Relaxed point defects in MnCu3Ta2Rb6S8Se4 (Fddd)

Each is one defect in a periodic cell, named by the atoms that it adds and removes. Nearby atoms may have rearranged, and its site needn't be the most stable one. Unless it was free, the lattice is the bulk crystal's, which may come from another functional.

One Cu vacancy (Cu11Mn4Rb24S32Se16Ta8, net moment 7.2 μB), relaxed in r2SCAN:
95
Lattice="0 13.659 0 0 -20.4885 12.0912 16.8891 0 0" pbc="T T T"
Rb 14.759 -1.704 1.201
Rb 6.352 5.119 1.201
Rb 9.18 -1.687 1.372
Rb 3.562 -1.629 1.353
Rb 0.66 5.043 1.353
Rb 11.931 5.102 1.372
Se 12.062 0.331 1.629
Se 9.049 3.084 1.629
Se 3.559 7.146 1.645
Se 0.663 9.928 1.645
S 6.323 0.394 1.746
S 14.789 3.021 1.746
S 14.785 7.234 1.742
S 6.326 9.839 1.742
S 0.844 0.494 1.806
S 3.379 2.921 1.806
S 9.289 7.316 1.811
S 11.822 9.758 1.811
Cu 2.111 -5.122 3.023
Ta 4.978 -5.122 3.023
Cu 7.8 -5.122 3.023
Mn 10.556 -5.122 3.023
Cu 13.311 -5.122 3.023
Ta 16.133 -5.122 3.023
Mn 2.111 1.707 3.023
Cu 4.871 1.707 3.023
Ta 7.696 1.707 3.023
Ta 13.416 1.707 3.023
Cu 16.24 1.707 3.023
S 11.822 -6.343 4.235
S 9.289 -3.901 4.235
S 3.379 0.494 4.24
S 0.844 2.921 4.24
S 6.326 -6.425 4.304
S 14.785 -3.82 4.304
S 14.789 0.394 4.3
S 6.323 3.021 4.3
Se 0.663 -6.513 4.401
Se 3.559 -3.731 4.401
Se 9.049 0.331 4.417
Se 12.062 3.084 4.417
Rb 11.931 -1.687 4.674
Rb 0.66 -1.629 4.693
Rb 3.562 5.043 4.693
Rb 9.18 5.102 4.674
Rb 6.352 -1.704 4.845
Rb 14.759 5.119 4.845
Rb 2.111 -11.952 7.25
Rb 10.556 -5.122 7.235
Rb 7.763 -12.029 7.354
Rb 13.349 -11.874 7.354
Rb 16.194 -5.2 7.396
Rb 4.918 -5.045 7.396
Se 4.887 -9.931 7.695
Se 7.785 -7.171 7.664
Se 13.326 -3.073 7.664
Se 16.225 -0.313 7.695
S 10.55 -9.862 7.812
S 2.125 -7.232 7.785
S 2.097 -3.012 7.785
S 10.561 -0.382 7.812
S 16.052 -9.757 7.854
S 13.515 -7.315 7.858
S 7.597 -2.929 7.858
S 5.059 -0.487 7.854
Ta 0.751 -15.366 9.068
Cu 3.57 -15.366 9.068
Mn 6.329 -15.366 9.068
Cu 9.087 -15.366 9.068
Ta 11.909 -15.366 9.068
Cu 14.774 -15.366 9.068
Cu 0.652 -8.537 9.068
Ta 3.472 -8.537 9.068
Cu 6.338 -8.537 9.068
Ta 9.202 -8.537 9.068
Cu 12.025 -8.537 9.068
Mn 14.783 -8.537 9.068
S 10.561 -16.691 10.325
S 5.059 -16.586 10.282
S 7.597 -14.145 10.279
S 13.515 -9.759 10.279
S 16.052 -7.317 10.282
S 10.55 -7.212 10.325
Se 16.225 -16.761 10.442
S 2.097 -14.061 10.352
S 2.125 -9.842 10.352
Se 4.887 -7.143 10.442
Se 13.326 -14 10.472
Se 7.785 -9.903 10.472
Rb 4.918 -12.029 10.741
Rb 16.194 -11.874 10.741
Rb 13.349 -5.2 10.783
Rb 7.763 -5.044 10.783
Rb 10.556 -11.952 10.902
Rb 2.111 -5.122 10.887
